Relaxed structures: F-43m TmNiSb(110) on F-43m AlSb(110)

1 cell of TmNiSb(110) on 1 of AlSb(110), with [1-10] along [1-10]; the film is strained by −1.1% and −1.1% in the plane and +0.9% along its normal. The learned potential PET-MAD placed the film on the substrate, for up to three pairs of terminations. DFT then relaxed up to 6 Å on each side of the interface, with the rest of the substrate held and the rest of the film rigid, and the same atoms of each slab alone.

The interface (11 Al, 10 Ni, 21 Sb and 10 Tm atoms), relaxed in r2SCAN+rVV10:
52
Lattice="4.3594 0 0 0 6.1652 0 0 0 57.6" pbc="T T F"
Sb 2.175 1.735 6.511
Al 4.353 0.486 7.322
Al 2.182 3.056 8.839
Sb 0.002 4.606 8.978
Al 4.359 0.02 11.137
Sb 2.181 1.57 11.092
Al 2.18 3.083 13.294
Sb 0 4.624 13.294
Al 0 0 15.474
Sb 2.18 1.541 15.474
Al 2.18 3.083 17.654
Sb 0 4.624 17.654
Al 0 0 19.834
Sb 2.18 1.541 19.834
Al 2.18 3.083 22.013
Sb 0 4.624 22.013
Al 4.355 0.017 24.178
Sb 2.176 1.553 24.204
Sb 4.352 4.608 26.33
Al 2.172 3.07 26.407
Al 4.346 6.111 28.487
Sb 2.167 1.682 28.668
Sb 4.345 4.7 30.82
Tm 4.345 1.657 30.903
Ni 2.165 3.174 30.872
Tm 2.165 4.744 33.036
Ni 4.345 0.132 33.067
Sb 2.165 1.669 33.076
Tm 4.345 1.662 35.279
Ni 2.165 3.209 35.27
Sb 4.344 4.749 35.27
Ni 4.344 0.129 37.488
Sb 2.165 1.667 37.487
Tm 2.164 4.741 37.488
Tm 4.344 1.658 39.711
Ni 2.164 3.212 39.71
Sb 4.345 4.75 39.71
Ni 4.344 0.129 41.933
Sb 2.165 1.667 41.933
Tm 2.164 4.741 41.933
Tm 4.344 1.658 44.156
Ni 2.164 3.212 44.156
Sb 4.345 4.75 44.156
Ni 4.344 0.129 46.379
Sb 2.165 1.667 46.378
Tm 2.164 4.741 46.379
Tm 4.345 1.659 48.635
Ni 2.165 3.24 48.642
Sb 4.342 4.739 48.659
Ni 4.344 0.196 50.732
Tm 2.161 4.694 50.938
Sb 2.165 1.619 50.988

The strained slab of F-43m TmNiSb(110) alone (10 Ni, 10 Sb and 10 Tm atoms), relaxed in r2SCAN+rVV10:
30
Lattice="4.3594 0 0 0 6.1652 0 0 0 33.6" pbc="T T F"
Sb 4.341 4.754 6.72
Tm 4.341 1.67 6.851
Ni 2.162 3.25 7.022
Sb 2.162 1.657 9.039
Tm 2.162 4.749 9.03
Ni 4.341 0.191 9.056
Tm 4.341 1.679 11.262
Ni 2.162 3.216 11.271
Sb 4.341 4.766 11.263
Ni 4.341 0.139 13.481
Sb 2.162 1.677 13.481
Tm 2.161 4.751 13.482
Tm 4.341 1.668 15.704
Ni 2.162 3.222 15.704
Sb 4.342 4.76 15.704
Ni 4.341 0.139 17.927
Sb 2.162 1.677 17.927
Tm 2.161 4.751 17.927
Tm 4.341 1.668 20.15
Ni 2.162 3.222 20.15
Sb 4.342 4.76 20.149
Ni 4.341 0.139 22.372
Sb 2.162 1.677 22.372
Tm 2.161 4.751 22.373
Tm 4.342 1.669 24.629
Ni 2.162 3.25 24.636
Sb 4.339 4.749 24.653
Ni 4.341 0.206 26.725
Tm 2.159 4.704 26.932
Sb 2.162 1.629 26.982
